Relaxed point defects in ScGaO3 (P63cm)

Each is one defect in a periodic cell, named by the atoms that it adds and removes. Nearby atoms may have rearranged, and its site needn't be the most stable one. Unless it was free, the lattice is the bulk crystal's, which may come from another functional.

Fe in place of one Sc atom (FeGa18O54Sc17, charge -1, atomic moments summing to 3.9 μB), loosely relaxed in r2SCAN:
90
Lattice="8.579 4.9531 0 0 9.9061 0 0 0 11.5071" pbc="T T T"
Sc 0.007 0.03 0.012
Sc 2.832 4.944 0.013
Sc 5.746 9.885 0.015
Fe 0 3.302 0.241
Sc 2.859 8.255 0.436
Sc 2.823 1.666 0.46
Sc 0 6.566 0.462
Sc 5.749 6.621 0.463
Sc 5.72 13.207 0.451
O 1.937 3.447 1.224
O 4.607 4.946 1.224
O 1.992 6.475 1.229
O 7.732 6.501 1.225
O 4.835 8.391 1.23
O 1.753 9.893 1.23
O 7.479 9.87 1.23
O 4.846 11.422 1.223
O 7.701 13.346 1.225
O 2.858 1.651 2.894
O -0.001 6.603 2.897
O 5.719 6.6 2.894
O 2.86 8.252 2.914
O 5.718 13.205 2.909
Ga 1.883 3.305 3.116
Ga 4.766 4.953 3.142
Ga 1.901 6.606 3.147
Ga 7.639 6.618 3.116
Ga 4.766 8.246 3.148
Ga 1.912 9.906 3.147
Ga 7.631 9.886 3.118
Ga 4.761 11.554 3.141
Ga 7.627 13.204 3.142
O 8.577 8.254 3.209
O 2.857 4.957 3.448
O 0.006 9.902 3.449
O 5.712 9.899 3.45
O 4.922 4.953 5.043
O 1.819 6.744 5.046
O 4.687 8.106 5.047
O 2.072 9.91 5.045
O 4.685 11.691 5.042
O 7.547 13.07 5.043
O 1.904 3.157 5.051
O 7.501 6.677 5.05
O 7.751 9.976 5.053
Sc 2.863 4.948 5.756
Sc 8.574 4.949 5.757
Sc 5.72 9.909 5.756
Sc 0 3.301 6.07
Sc 2.866 1.655 6.213
Sc 5.721 6.595 6.214
Sc 2.859 8.253 6.203
Sc 8.571 11.559 6.214
Sc 5.719 13.206 6.198
O 0.866 1.53 6.953
O 3.755 3.445 6.984
O 1.1 4.936 6.954
O 6.826 4.93 6.984
O 3.721 6.467 6.979
O 0.883 8.401 6.979
O 6.613 8.388 6.955
O 3.976 9.892 6.979
O 6.576 11.433 6.985
O 0.001 3.301 8.645
O 5.715 6.596 8.622
O 2.871 11.555 8.619
O 8.576 11.564 8.621
O 2.861 8.254 8.658
O 5.72 13.207 8.68
Ga 0.953 1.658 8.877
Ga 3.816 3.295 8.906
Ga 0.947 4.946 8.879
Ga 6.667 4.952 8.906
Ga 3.814 6.602 8.906
Ga 6.683 8.249 8.88
Ga 0.953 8.254 8.906
Ga 3.815 9.906 8.906
Ga 6.677 11.561 8.907
O 2.865 4.945 9.184
O 8.57 4.951 9.182
O 5.725 9.911 9.185
O 1.082 1.739 10.757
O 3.883 3.16 10.803
O 0.808 5.012 10.761
O 6.515 4.96 10.803
O 3.892 6.734 10.798
O 1.027 8.119 10.798
O 6.695 8.094 10.762
O 3.662 9.907 10.798
O 6.759 11.688 10.802

Fe in place of one Sc atom (FeGa18O54Sc17, charge +1, atomic moments summing to 3.9 μB), loosely relaxed in r2SCAN:
90
Lattice="8.579 4.9531 0 0 9.9061 0 0 0 11.5071" pbc="T T T"
Sc 2.855 4.942 0.027
Sc 5.721 9.896 0.004
Fe 8.578 8.252 0.26
Sc 5.721 3.306 0.449
Sc 5.722 6.622 0.447
Sc 2.856 8.249 0.444
Sc 2.852 1.654 0.472
Sc 8.557 11.552 0.492
O 1.798 3.428 1.218
O 4.592 4.949 1.216
O 1.964 6.444 1.194
O 7.848 6.734 1.186
O 4.854 8.389 1.199
O 7.558 9.749 1.221
O 1.741 9.912 1.2
O 4.868 11.412 1.218
O 7.707 13.382 1.218
O 2.865 1.676 2.843
O 5.778 6.585 2.816
O 2.86 8.247 2.849
O 8.547 11.555 2.842
O 5.72 3.302 2.882
Ga 1.888 3.305 3.148
Ga 4.776 4.952 3.142
Ga 1.89 6.601 3.128
Ga 4.777 8.238 3.126
Ga 1.916 9.914 3.128
Ga 7.633 9.889 3.149
Ga 4.773 11.557 3.145
Ga 7.62 13.226 3.144
Ga 7.655 6.654 3.164
O 0.009 3.318 3.257
O 2.856 4.951 3.407
O 8.575 4.99 3.391
O 5.725 9.894 3.416
O 4.924 4.961 5.031
O 1.815 6.744 5.018
O 4.686 8.094 5.015
O 2.069 9.904 5.018
O 4.689 11.69 5.037
O 7.556 13.083 5.031
O 1.926 3.154 5.061
O 7.492 6.668 5.07
O 7.74 9.993 5.062
Sc 2.869 4.954 5.757
Sc 5.71 9.909 5.764
Sc 8.577 14.851 5.769
Sc 0 3.301 6.032
Sc 5.721 3.304 6.19
Sc 5.715 6.593 6.22
Sc 2.856 8.248 6.181
Sc 2.872 11.559 6.214
Sc 8.571 11.559 6.206
O 0.874 1.522 6.937
O 1.101 4.937 6.929
O 6.603 8.389 6.939
O 3.766 3.449 7.009
O 6.82 4.925 7.008
O 3.719 6.467 6.99
O 0.88 8.382 6.99
O 3.965 9.887 6.983
O 6.58 11.449 7.009
O 8.571 8.239 8.62
O 2.853 1.65 8.661
O 0.012 6.565 8.696
O 5.717 6.61 8.671
O 2.858 8.251 8.693
Ga 0.947 1.66 8.847
O 5.719 3.305 8.771
Ga 0.932 4.905 8.831
Ga 6.686 8.253 8.848
Ga 3.808 3.299 8.921
Ga 6.673 4.956 8.921
Ga 3.803 6.605 8.907
Ga 0.96 8.234 8.906
Ga 3.803 9.9 8.904
Ga 6.674 11.556 8.921
O 2.806 4.957 9.238
O 0.021 9.909 9.212
O 5.72 9.887 9.215
O 1.007 1.851 10.772
O 3.856 3.167 10.836
O 0.698 4.783 10.807
O 6.549 4.999 10.842
O 3.907 6.727 10.811
O 1.015 8.092 10.81
O 6.829 8.116 10.775
O 3.646 9.918 10.809
O 6.772 11.663 10.837
Sc 0.03 9.908 11.491

Fe in place of one Sc atom (FeGa18O54Sc17, charge +3, atomic moments summing to 2 μB), loosely relaxed in r2SCAN:
90
Lattice="8.579 4.9531 0 0 9.9061 0 0 0 11.5071" pbc="T T T"
Sc 2.865 4.969 0.01
Sc 0.012 9.891 0.009
Sc 5.698 9.897 0.005
Fe 0.003 3.298 0.242
Sc 5.717 3.301 0.449
Sc 2.859 8.253 0.44
Sc -0.001 6.618 0.461
Sc 5.708 6.595 0.463
Sc 2.872 11.552 0.464
O 1.653 3.414 1.209
O 4.582 4.941 1.21
O 1.962 6.442 1.182
O 7.853 6.767 1.208
O 4.879 8.384 1.181
O 7.662 9.618 1.217
O 1.737 9.936 1.18
O 4.868 11.399 1.209
O 7.708 13.37 1.21
O 2.867 1.699 2.816
O 5.762 6.57 2.816
O 2.862 8.253 2.82
O 8.53 11.531 2.817
O 5.718 13.203 2.867
Ga 4.768 4.938 3.14
Ga 1.889 6.603 3.112
Ga 4.777 8.238 3.114
Ga 1.916 9.917 3.112
Ga 4.777 11.558 3.14
Ga 7.614 13.208 3.141
Ga 1.902 3.297 3.16
Ga 7.628 6.604 3.158
Ga 7.638 9.892 3.174
O 0.005 3.287 3.331
O 2.844 4.935 3.386
O 8.573 4.968 3.387
O 5.744 9.896 3.388
O 4.917 4.962 5.027
O 1.817 6.747 4.999
O 4.685 8.107 5.002
O 2.072 9.908 5
O 4.683 11.684 5.025
O 7.556 13.073 5.028
O 1.905 3.163 5.069
O 7.507 6.673 5.067
O 7.747 9.974 5.071
Sc 2.871 4.975 5.76
Sc 0.009 9.883 5.765
Sc 5.704 9.912 5.764
Sc 8.577 8.258 6.13
Sc 5.697 6.598 6.199
Sc 2.859 8.254 6.166
Sc 2.877 11.54 6.201
Sc 8.573 11.572 6.2
Sc 5.718 13.206 6.174
O 0.885 1.506 6.931
O 1.114 4.968 6.933
O 6.584 8.384 6.932
O 3.765 3.434 7.01
O 6.813 4.929 7.011
O 3.731 6.478 6.992
O 0.886 8.385 6.99
O 3.96 9.898 6.99
O 6.576 11.448 7.014
O 0.002 3.303 8.546
O 2.83 1.653 8.715
O 0.013 6.579 8.722
O 5.734 6.632 8.716
O 2.858 8.256 8.712
Ga 0.931 1.671 8.826
O 5.717 3.308 8.807
Ga 0.947 4.926 8.829
Ga 6.702 8.267 8.829
Ga 3.796 3.304 8.93
Ga 6.68 4.969 8.93
Ga 3.813 6.616 8.907
Ga 0.961 8.247 8.905
Ga 3.801 9.902 8.904
Ga 6.676 11.543 8.924
O 0.035 0.028 9.239
O 2.818 4.971 9.24
O 5.722 9.86 9.237
O 0.916 1.964 10.787
O 0.698 4.762 10.789
O 3.914 6.73 10.818
O 1.011 8.102 10.819
O 6.963 8.13 10.788
O 3.652 9.93 10.818
O 3.827 3.172 10.857
O 6.553 5.004 10.856
O 6.773 11.631 10.854

Fe in place of one Sc atom (FeGa18O54Sc17, charge -3, atomic moments summing to 3.9 μB), loosely relaxed in r2SCAN:
90
Lattice="8.579 4.9531 0 0 9.9061 0 0 0 11.5071" pbc="T T T"
Sc 0.002 0.027 0.012
Sc 2.832 4.945 0.008
Sc 5.739 9.887 0.006
Fe 8.577 8.252 0.238
Sc 2.859 8.253 0.439
Sc 2.832 1.665 0.468
Sc 5.718 3.302 0.455
Sc 0.003 6.569 0.463
Sc 5.747 6.618 0.465
O 1.95 3.449 1.216
O 4.599 4.946 1.214
O 1.993 6.47 1.22
O 7.73 6.492 1.217
O 4.836 8.396 1.219
O 1.748 9.896 1.217
O 7.479 9.854 1.21
O 4.851 11.416 1.215
O 7.703 13.35 1.213
O 2.857 1.65 2.893
O 5.72 3.303 2.904
O 5.722 6.601 2.89
O 2.86 8.256 2.911
O 8.576 11.55 2.886
Ga 1.891 3.306 3.117
Ga 4.766 4.954 3.141
Ga 1.9 6.61 3.15
Ga 7.64 6.617 3.115
Ga 4.765 8.245 3.15
Ga 1.912 9.906 3.15
Ga 7.63 9.884 3.114
Ga 4.763 11.556 3.142
Ga 7.629 13.203 3.141
O 0.004 3.302 3.208
O 2.857 4.96 3.455
O 0.008 9.904 3.453
O 5.715 9.898 3.453
O 1.904 3.15 5.064
O 4.931 4.952 5.053
O 1.815 6.748 5.058
O 7.498 6.68 5.062
O 4.683 8.099 5.058
O 2.079 9.907 5.059
O 7.759 9.975 5.063
O 4.683 11.694 5.053
O 7.546 13.063 5.05
Sc 2.866 4.949 5.753
Sc 8.573 4.949 5.753
Sc 5.72 9.911 5.752
Sc 0 3.302 6.069
Sc 5.718 6.594 6.219
Sc 2.859 8.255 6.21
Sc 2.866 11.559 6.219
Sc 8.571 11.56 6.217
Sc 5.72 13.207 6.2
O 0.86 1.53 6.941
O 1.104 4.935 6.941
O 6.612 8.395 6.94
O 3.754 3.449 6.973
O 6.832 4.931 6.973
O 3.715 6.463 6.969
O 0.879 8.407 6.968
O 3.982 9.894 6.969
O 6.573 11.432 6.973
O 5.715 6.597 8.615
O 8.574 8.252 8.647
O 2.867 11.554 8.618
O 8.578 11.563 8.617
O 2.858 8.252 8.654
O 5.718 13.204 8.677
Ga 0.953 1.658 8.88
Ga 3.815 3.293 8.907
Ga 0.947 4.945 8.879
Ga 6.665 4.951 8.906
Ga 3.814 6.601 8.907
Ga 0.952 8.255 8.906
Ga 6.675 8.253 8.877
Ga 3.813 9.904 8.906
Ga 6.679 11.561 8.907
O 2.864 4.942 9.19
O 8.571 4.955 9.193
O 5.725 9.914 9.189
O 1.084 1.755 10.775
O 3.887 3.153 10.814
O 0.807 5.022 10.768
O 6.51 4.961 10.811
O 3.897 6.741 10.808
O 1.032 8.117 10.808
O 6.684 8.091 10.769
O 3.655 9.907 10.808
O 6.764 11.692 10.815

Fe in place of one Sc atom (FeGa18O54Sc17, charge -2, atomic moments summing to 3.2 μB), loosely relaxed in r2SCAN:
90
Lattice="8.579 4.9531 0 0 9.9061 0 0 0 11.5071" pbc="T T T"
Sc 0 0.025 0.018
Sc 2.833 4.943 0.011
Sc 5.738 9.88 0.005
Fe 8.577 8.254 0.245
Sc 2.86 8.255 0.436
Sc 2.832 1.671 0.469
Sc 5.718 3.301 0.454
Sc 0.007 6.569 0.457
Sc 5.748 6.622 0.462
O 1.972 3.452 1.229
O 4.61 4.949 1.22
O 1.993 6.475 1.227
O 7.717 6.472 1.227
O 4.834 8.395 1.226
O 7.499 9.835 1.203
O 1.75 9.899 1.222
O 4.852 11.416 1.219
O 7.704 13.345 1.219
O 5.719 3.301 2.907
O 5.718 6.605 2.901
O 2.859 8.255 2.912
O 8.573 11.545 2.886
O 2.86 11.553 2.896
Ga 1.892 3.304 3.121
Ga 4.767 4.955 3.142
Ga 1.9 6.607 3.149
Ga 7.638 6.611 3.12
Ga 4.764 8.248 3.15
Ga 1.912 9.905 3.149
Ga 7.636 9.877 3.112
Ga 4.766 11.554 3.141
Ga 7.628 13.199 3.141
O 0.004 3.293 3.178
O 5.723 9.898 3.444
O 2.859 4.96 3.455
O 0.009 9.898 3.454
O 4.928 4.95 5.05
O 4.685 11.689 5.046
O 7.548 13.064 5.047
O 1.896 3.154 5.058
O 1.815 6.749 5.051
O 7.504 6.684 5.057
O 4.683 8.108 5.054
O 2.075 9.909 5.054
O 7.76 9.966 5.054
Sc 2.864 4.949 5.753
Sc 8.575 4.951 5.754
Sc 5.721 9.909 5.753
Sc 0 3.302 6.088
Sc 2.863 1.654 6.214
Sc 5.719 6.594 6.214
Sc 2.859 8.255 6.209
Sc 8.571 11.558 6.214
Sc 5.72 13.205 6.199
O 1.105 4.938 6.949
O 6.61 8.392 6.948
O 0.862 1.531 6.954
O 3.753 3.442 6.976
O 6.831 4.929 6.977
O 3.718 6.465 6.971
O 0.879 8.406 6.972
O 3.977 9.899 6.975
O 6.576 11.429 6.976
O 2.859 1.651 8.63
O 5.714 6.593 8.613
O 8.573 8.263 8.65
O 8.575 11.569 8.617
O 2.859 8.253 8.652
O 5.72 13.204 8.675
Ga 0.947 1.667 8.887
Ga 3.816 3.293 8.905
Ga 0.95 4.955 8.878
Ga 6.667 4.951 8.904
Ga 3.814 6.601 8.906
Ga 0.952 8.259 8.905
Ga 6.672 8.252 8.877
Ga 3.809 9.907 8.906
Ga 6.677 11.561 8.906
O 2.869 4.94 9.183
O 8.574 4.961 9.194
O 5.721 9.916 9.187
O 1.061 1.776 10.781
O 3.889 3.155 10.807
O 0.821 5.035 10.76
O 6.511 4.956 10.804
O 3.888 6.737 10.802
O 1.028 8.119 10.803
O 6.67 8.086 10.758
O 3.655 9.908 10.802
O 6.762 11.685 10.81

Fe in place of one Sc atom (FeGa18O54Sc17, atomic moments summing to 4.8 μB), loosely relaxed in r2SCAN:
90
Lattice="8.579 4.9531 0 0 9.9061 0 0 0 11.5071" pbc="T T T"
Sc 0.003 0.016 0.004
Sc 2.843 4.947 0.005
Sc 5.733 9.892 0.004
Fe 0.001 3.302 0.378
Sc 2.86 8.253 0.441
Sc 2.842 1.659 0.453
Sc 0.001 6.584 0.453
Sc 5.736 6.613 0.454
Sc 5.719 13.207 0.45
O 1.886 3.439 1.21
O 4.599 4.947 1.219
O 1.983 6.463 1.214
O 7.757 6.553 1.209
O 4.849 8.39 1.215
O 7.517 9.817 1.209
O 1.747 9.907 1.214
O 4.853 11.413 1.218
O 7.706 13.354 1.219
O 2.858 1.662 2.877
O 5.733 6.594 2.877
O 2.86 8.252 2.888
O 8.567 11.547 2.877
O 5.718 13.205 2.893
O 0 3.3 3.022
Ga 1.887 3.301 3.142
Ga 4.768 4.949 3.141
Ga 1.899 6.603 3.138
Ga 7.636 6.618 3.142
Ga 4.769 8.244 3.138
Ga 1.911 9.908 3.137
Ga 7.635 9.888 3.142
Ga 4.764 11.556 3.14
Ga 7.624 13.204 3.141
O 0 0.003 3.433
O 2.855 4.949 3.434
O 5.723 9.9 3.433
O 4.925 4.954 5.037
O 1.821 6.745 5.034
O 4.685 8.109 5.034
O 2.071 9.907 5.033
O 4.684 11.693 5.037
O 7.547 13.068 5.037
O 1.851 3.16 5.052
O 7.532 6.721 5.051
O 7.774 9.928 5.052
Sc 2.86 4.952 5.754
Sc 5.718 9.905 5.754
Sc 8.578 14.856 5.755
Sc 2.862 1.651 6.205
Sc 0 3.301 6.181
Sc 5.72 6.6 6.205
Sc 2.859 8.253 6.199
Sc 8.576 11.557 6.205
Sc 5.719 13.206 6.199
O 0.876 1.508 6.967
O 3.744 3.441 6.984
O 6.828 4.941 6.984
O 1.114 4.956 6.967
O 3.731 6.467 6.979
O 0.877 8.392 6.978
O 6.589 8.391 6.967
O 3.971 9.902 6.978
O 6.585 11.425 6.985
O 0 3.302 8.615
O 2.858 1.652 8.654
O 5.719 3.301 8.682
O 0 6.6 8.655
O 5.723 6.604 8.654
O 2.86 8.255 8.66
Ga 0.949 1.663 8.888
Ga 3.812 3.3 8.905
Ga 0.945 4.943 8.888
Ga 6.672 4.953 8.905
Ga 3.815 6.607 8.901
Ga 0.955 8.251 8.9
Ga 6.685 8.252 8.888
Ga 3.809 9.906 8.9
Ga 6.674 11.556 8.906
O 0.005 0.004 9.205
O 2.853 4.956 9.205
O 5.72 9.899 9.205
O 1.018 1.824 10.788
O 3.878 3.164 10.809
O 0.768 4.919 10.788
O 6.52 4.963 10.809
O 3.902 6.74 10.799
O 1.027 8.108 10.798
O 6.791 8.109 10.787
O 3.649 9.912 10.799
O 6.758 11.681 10.81

Fe in place of one Sc atom (FeGa18O54Sc17, charge +2, atomic moments summing to 2.9 μB), loosely relaxed in r2SCAN:
90
Lattice="8.579 4.9531 0 0 9.9061 0 0 0 11.5071" pbc="T T T"
Sc 2.863 4.968 0.009
Sc 0.012 9.895 0.01
Sc 5.705 9.9 0.006
Fe 0 3.301 0.247
Sc 2.86 8.254 0.441
Sc 5.713 6.595 0.466
Sc 2.869 11.554 0.468
Sc 8.575 11.566 0.463
Sc 5.719 13.206 0.451
O 1.654 3.415 1.204
O 4.583 4.942 1.21
O 1.962 6.443 1.179
O 7.852 6.765 1.202
O 4.878 8.384 1.179
O 7.655 9.626 1.201
O 1.739 9.935 1.18
O 4.865 11.401 1.211
O 7.709 13.37 1.211
O 2.862 1.705 2.812
O 5.767 6.572 2.812
O 2.861 8.253 2.817
O 8.529 11.528 2.81
O 5.719 13.205 2.861
Ga 4.768 4.94 3.144
Ga 1.887 6.602 3.115
Ga 4.778 8.237 3.116
Ga 1.915 9.922 3.117
Ga 4.774 11.56 3.145
Ga 7.616 13.21 3.144
Ga 1.868 3.298 3.174
Ga 7.643 6.636 3.173
Ga 7.647 9.872 3.173
O 0 3.3 3.376
O 2.841 4.937 3.373
O 8.575 4.974 3.374
O 5.743 9.895 3.374
O 4.912 4.953 5.028
O 1.818 6.746 4.999
O 4.685 8.106 5.001
O 2.072 9.908 5.002
O 4.692 11.682 5.029
O 7.553 13.08 5.028
O 1.955 3.161 5.073
O 7.479 6.63 5.073
O 7.723 10.017 5.073
Sc 2.873 4.956 5.763
Sc 5.709 9.913 5.763
Sc 8.574 14.844 5.765
Sc 0 3.301 6.002
Sc 5.719 3.301 6.194
Sc 5.714 6.587 6.207
Sc 2.86 8.252 6.169
Sc 2.875 11.56 6.207
Sc 8.568 11.567 6.206
O 0.879 1.518 6.922
O 1.103 4.954 6.921
O 6.597 8.382 6.921
O 3.773 3.437 7.027
O 6.811 4.918 7.028
O 3.732 6.477 6.994
O 0.886 8.385 6.992
O 3.961 9.897 6.992
O 6.574 11.453 7.027
O 0.001 3.301 8.562
O 2.828 1.652 8.72
O 0.014 6.575 8.722
O 5.737 6.63 8.722
O 2.86 8.255 8.712
Ga 0.926 1.675 8.815
O 5.718 3.301 8.827
Ga 0.947 4.916 8.814
Ga 6.708 8.266 8.814
Ga 3.803 3.302 8.933
Ga 6.677 4.958 8.934
Ga 3.815 6.614 8.903
Ga 0.961 8.247 8.902
Ga 3.802 9.902 8.901
Ga 6.675 11.548 8.932
O 0.036 0.028 9.243
O 2.817 4.97 9.241
O 5.725 9.859 9.24
O 0.92 1.957 10.788
O 0.704 4.769 10.786
O 3.915 6.731 10.817
O 1.013 8.101 10.816
O 6.955 8.128 10.786
O 3.651 9.93 10.816
O 3.822 3.174 10.862
O 6.557 5.004 10.862
O 6.776 11.629 10.86

W in place of one Sc atom (Ga18O54Sc17W, charge +3), loosely relaxed in r2SCAN:
90
Lattice="8.579 4.9531 0 0 9.9061 0 0 0 11.5071" pbc="T T T"
Sc 2.858 4.953 0.007
Sc 5.684 6.646 0.47
Sc 2.909 8.247 0.469
Sc 8.556 8.303 0.468
Sc 8.558 11.508 0.467
Sc 2.909 11.561 0.469
Sc 5.684 13.165 0.468
O 1.965 3.405 1.175
O 4.644 4.95 1.175
O 7.798 6.303 1.162
O 1.965 6.498 1.176
O 4.846 8.397 1.221
O 1.561 9.905 1.166
O 7.459 9.905 1.218
O 4.847 11.412 1.219
O 7.797 13.508 1.166
O 5.756 6.613 2.826
O 8.546 8.225 2.825
O 2.849 8.291 2.827
O 2.85 11.515 2.826
O 8.547 11.581 2.826
O 5.755 13.192 2.826
Ga 1.896 3.285 3.115
Ga 4.781 4.95 3.115
Ga 1.895 6.616 3.116
Ga 7.63 6.59 3.165
Ga 4.767 8.257 3.155
Ga 1.891 9.904 3.167
Ga 7.616 9.903 3.153
Ga 4.767 11.547 3.153
Ga 7.629 13.216 3.167
O 2.858 4.951 3.377
O 5.717 9.902 3.439
O 8.576 14.856 3.455
O 1.824 3.16 5.006
O 4.926 4.951 5.006
O 1.823 6.743 5.006
O 7.539 6.749 5.037
O 4.682 8.111 5.034
O 2.074 9.905 5.039
O 7.787 9.905 5.032
O 4.682 11.698 5.032
O 7.539 13.059 5.04
Sc 2.858 4.951 5.741
Sc 8.577 4.951 5.74
Sc 5.718 9.904 5.785
Sc 5.713 6.608 6.177
Sc 2.866 8.252 6.177
Sc 8.574 8.26 6.176
Sc 8.574 11.547 6.178
Sc 2.866 11.557 6.177
Sc 5.713 13.2 6.176
O 0.87 1.508 6.957
O 3.738 3.429 6.983
O 1.101 4.951 6.983
O 6.834 4.951 6.957
O 3.737 6.472 6.984
O 0.87 8.395 6.957
O 6.599 8.378 6.999
O 3.955 9.905 6.999
O 6.598 11.431 7.001
O 2.838 1.656 8.732
O 0.015 3.287 8.733
O 5.723 3.323 8.735
O 0.015 6.618 8.732
O 5.722 6.582 8.731
O 2.837 8.247 8.731
Ga 0.956 1.658 8.823
Ga 6.662 4.952 8.822
Ga 0.956 8.247 8.824
Ga 3.809 3.305 8.896
Ga 0.956 4.952 8.896
Ga 3.809 6.599 8.897
Ga 6.675 8.246 8.914
Ga 3.803 9.904 8.915
Ga 6.676 11.564 8.916
O 2.858 4.952 9.233
O 8.577 4.954 9.249
O 5.718 9.906 9.242
O 0.921 1.595 10.817
O 3.897 3.149 10.823
O 0.777 4.952 10.822
O 6.733 4.953 10.818
O 3.899 6.753 10.822
O 6.762 8.092 10.837
O 0.921 8.306 10.816
O 3.627 9.904 10.838
O 6.762 11.715 10.839
W 0 9.9 11.453
Sc 5.718 9.903 11.5

W in place of one Sc atom (Ga18O54Sc17W, charge +1, atomic moments summing to 1.9 μB), loosely relaxed in r2SCAN:
90
Lattice="8.579 4.9531 0 0 9.9061 0 0 0 11.5071" pbc="T T T"
Sc 2.859 4.952 0.004
Sc 5.708 6.614 0.451
Sc 2.873 8.251 0.451
Sc 8.571 8.269 0.451
Sc 8.572 11.542 0.451
Sc 2.874 11.558 0.45
Sc 5.708 13.196 0.451
O 1.981 3.431 1.208
O 4.614 4.951 1.209
O 7.738 6.403 1.187
O 1.98 6.471 1.208
O 4.845 8.393 1.219
O 1.675 9.903 1.187
O 7.463 9.905 1.219
O 4.845 11.417 1.218
O 7.739 13.406 1.189
O 5.735 6.606 2.867
O 8.563 8.238 2.866
O 2.852 8.27 2.867
O 2.852 11.535 2.866
O 8.562 11.567 2.866
O 5.736 13.198 2.868
Ga 1.899 3.29 3.132
Ga 4.775 4.949 3.132
Ga 1.898 6.609 3.132
Ga 7.627 6.595 3.145
Ga 4.764 8.253 3.144
Ga 1.898 9.903 3.146
Ga 7.622 9.902 3.142
Ga 4.764 11.553 3.142
Ga 7.627 13.212 3.147
O 2.858 4.95 3.429
O 5.717 9.903 3.443
O 8.577 14.857 3.449
O 1.819 3.153 5.028
O 4.934 4.951 5.028
O 1.819 6.75 5.028
O 7.543 6.742 5.039
O 4.681 8.11 5.036
O 2.066 9.905 5.04
O 7.789 9.905 5.035
O 4.681 11.699 5.035
O 7.543 13.066 5.041
Sc 2.858 4.951 5.747
Sc 5.718 9.904 5.76
Sc 8.577 14.857 5.752
Sc 5.717 6.605 6.195
Sc 2.86 8.254 6.195
Sc 8.575 8.255 6.195
Sc 2.86 11.554 6.195
Sc 8.575 11.554 6.196
Sc 5.717 13.204 6.195
O 0.866 1.501 6.984
O 3.732 3.438 6.971
O 1.11 4.951 6.971
O 6.842 4.951 6.984
O 3.731 6.464 6.972
O 0.867 8.401 6.983
O 6.593 8.389 6.979
O 3.967 9.905 6.979
O 6.593 11.42 6.98
O 2.858 1.653 8.668
O 0.001 3.303 8.667
O 5.716 3.304 8.668
O 0.001 6.602 8.668
O 5.715 6.602 8.666
O 2.858 8.251 8.668
Ga 0.961 1.666 8.882
Ga 3.811 3.301 8.892
Ga 0.951 4.952 8.893
Ga 6.654 4.953 8.882
Ga 3.811 6.603 8.893
Ga 0.961 8.239 8.882
Ga 6.672 8.252 8.901
Ga 3.808 9.905 8.901
Ga 6.672 11.559 8.902
O 2.858 4.952 9.204
O 5.718 9.906 9.21
O -0.001 0 9.289
O 1.009 1.752 10.803
O 3.893 3.158 10.799
O 0.787 4.951 10.799
O 6.554 4.953 10.801
O 3.893 6.744 10.8
O 6.753 8.108 10.806
O 1.009 8.152 10.802
O 3.644 9.903 10.807
O 6.755 11.701 10.808
Sc 5.718 9.905 11.504
W 8.576 14.856 11.466

W in place of one Sc atom (Ga18O54Sc17W, charge +2, atomic moments summing to 1 μB), loosely relaxed in r2SCAN:
90
Lattice="8.579 4.9531 0 0 9.9061 0 0 0 11.5071" pbc="T T T"
Sc 2.86 4.955 0.005
Sc 5.703 6.627 0.458
Sc 2.887 8.253 0.458
Sc 8.577 8.277 0.451
Sc 8.559 11.518 0.469
Sc 2.879 11.567 0.451
Sc 5.693 13.172 0.469
O 1.981 3.432 1.199
O 4.635 4.953 1.189
O 7.791 6.347 1.167
O 1.971 6.491 1.188
O 4.84 8.385 1.216
O 1.602 9.922 1.168
O 7.459 9.897 1.218
O 4.841 11.408 1.218
O 7.765 13.452 1.185
O 5.755 6.61 2.838
O 8.558 8.228 2.844
O 2.847 8.289 2.838
O 2.846 11.526 2.845
O 8.554 11.568 2.846
O 5.74 13.192 2.847
Ga 1.9 3.291 3.128
Ga 4.781 4.95 3.122
Ga 1.896 6.616 3.122
Ga 4.765 8.254 3.146
Ga 7.62 9.897 3.148
Ga 4.76 11.547 3.148
Ga 7.635 6.591 3.154
Ga 1.89 9.908 3.155
Ga 7.626 13.209 3.158
O 2.861 4.955 3.405
O 5.715 9.9 3.44
O 8.575 14.853 3.452
O 1.822 3.158 5.021
O 4.933 4.953 5.015
O 7.544 6.747 5.039
O 1.821 6.75 5.015
O 4.68 8.106 5.03
O 2.069 9.908 5.039
O 7.787 9.902 5.035
O 4.68 11.696 5.035
O 7.541 13.062 5.04
Sc 0 0.001 5.747
Sc 2.859 4.953 5.744
Sc 5.717 9.903 5.771
Sc 5.716 6.605 6.184
Sc 2.862 8.253 6.184
Sc 8.577 8.256 6.193
Sc 2.861 11.556 6.193
Sc 8.574 11.551 6.185
Sc 5.715 13.201 6.185
O 0.868 1.504 6.985
O 3.737 3.437 6.976
O 1.108 4.955 6.976
O 6.84 4.952 6.97
O 3.735 6.471 6.977
O 0.868 8.4 6.969
O 6.593 8.381 6.989
O 3.961 9.901 6.989
O 6.595 11.423 6.989
O 2.855 1.657 8.695
O 0.006 3.302 8.695
O 5.721 3.312 8.695
O 0.006 6.612 8.694
O 5.719 6.589 8.703
O 2.845 8.248 8.704
Ga 6.662 4.952 8.849
Ga 0.956 8.248 8.848
Ga 0.965 1.673 8.875
Ga 3.814 3.306 8.893
Ga 0.954 4.957 8.893
Ga 3.811 6.602 8.894
Ga 6.673 8.248 8.907
Ga 3.805 9.904 8.907
Ga 6.673 11.559 8.909
O 2.859 4.954 9.219
O 5.716 9.903 9.227
O 0.004 0.009 9.286
O 0.983 1.704 10.82
O 3.898 3.158 10.81
O 6.664 4.911 10.803
O 0.784 4.956 10.811
O 3.897 6.751 10.812
O 6.757 8.094 10.822
O 0.919 8.229 10.802
O 3.631 9.9 10.822
O 6.754 11.7 10.825
Sc 5.716 9.901 11.502
W 8.569 14.843 11.463
